Relaxed surfaces of Sr (Fm-3m)

Miller indices refer to the conventional cell with roughly a = 6.1 Å. A slab's termination, or an adsorbate's site, needn't be the most stable one. Unless it was free, the lattice is the bulk crystal's, which may come from another functional.

A (111) slab (Sr4), relaxed in r2SCAN:
4
Lattice="4.3132 0 0 -2.1566 3.7354 0 0 0 25.9652" pbc="T T F"
Sr 0 0 7.809
Sr 0 2.49 11.238
Sr 2.157 1.245 14.728
Sr 0 0 18.156

A (100) slab (Sr5), relaxed in r2SCAN:
5
Lattice="4.3132 0 0 0 4.3132 0 0 0 27.5996" pbc="T T F"
Sr 0 0 7.77
Sr 2.157 2.157 10.75
Sr 0 0 13.8
Sr 2.157 2.157 16.849
Sr 0 0 19.83

A (331) slab (Sr22), relaxed in r2SCAN:
22
Lattice="4.3132 0 0 0 18.8009 0 0 0 30.7933" pbc="T T F"
Sr 0 18.159 7.938
Sr 0 13.485 9.009
Sr 2.157 3.052 9.173
Sr 0 6.735 10.457
Sr 2.157 16.427 10.895
Sr 2.157 10.505 11.625
Sr 0 0.959 12.079
Sr 2.157 4.393 13.329
Sr 0 13.85 13.294
Sr 0 7.955 14.49
Sr 2.157 17.332 14.9
Sr 2.157 11.364 15.893
Sr 0 1.941 16.303
Sr 2.157 5.502 17.464
Sr 0 14.847 17.5
Sr 0 8.936 18.715
Sr 2.157 18.191 19.168
Sr 2.157 12.269 19.898
Sr 0 3.16 20.336
Sr 2.157 6.843 21.62
Sr 0 15.211 21.784
Sr 0 10.537 22.856

A (110) slab (Sr14), relaxed in r2SCAN:
14
Lattice="4.3132 0 0 0 12.1996 0 0 0 30.4963" pbc="T T F"
Sr 0 12.181 7.855
Sr 2.157 3.208 9.831
Sr 2.157 8.968 9.831
Sr 0 0.002 11.922
Sr 0 6.083 12.164
Sr 2.157 9.183 14.13
Sr 2.157 3.013 14.172
Sr 0 0.037 16.324
Sr 0 6.067 16.366
Sr 2.157 9.166 18.333
Sr 2.157 3.048 18.574
Sr 0 6.281 20.665
Sr 0 12.042 20.665
Sr 2.157 3.069 22.641
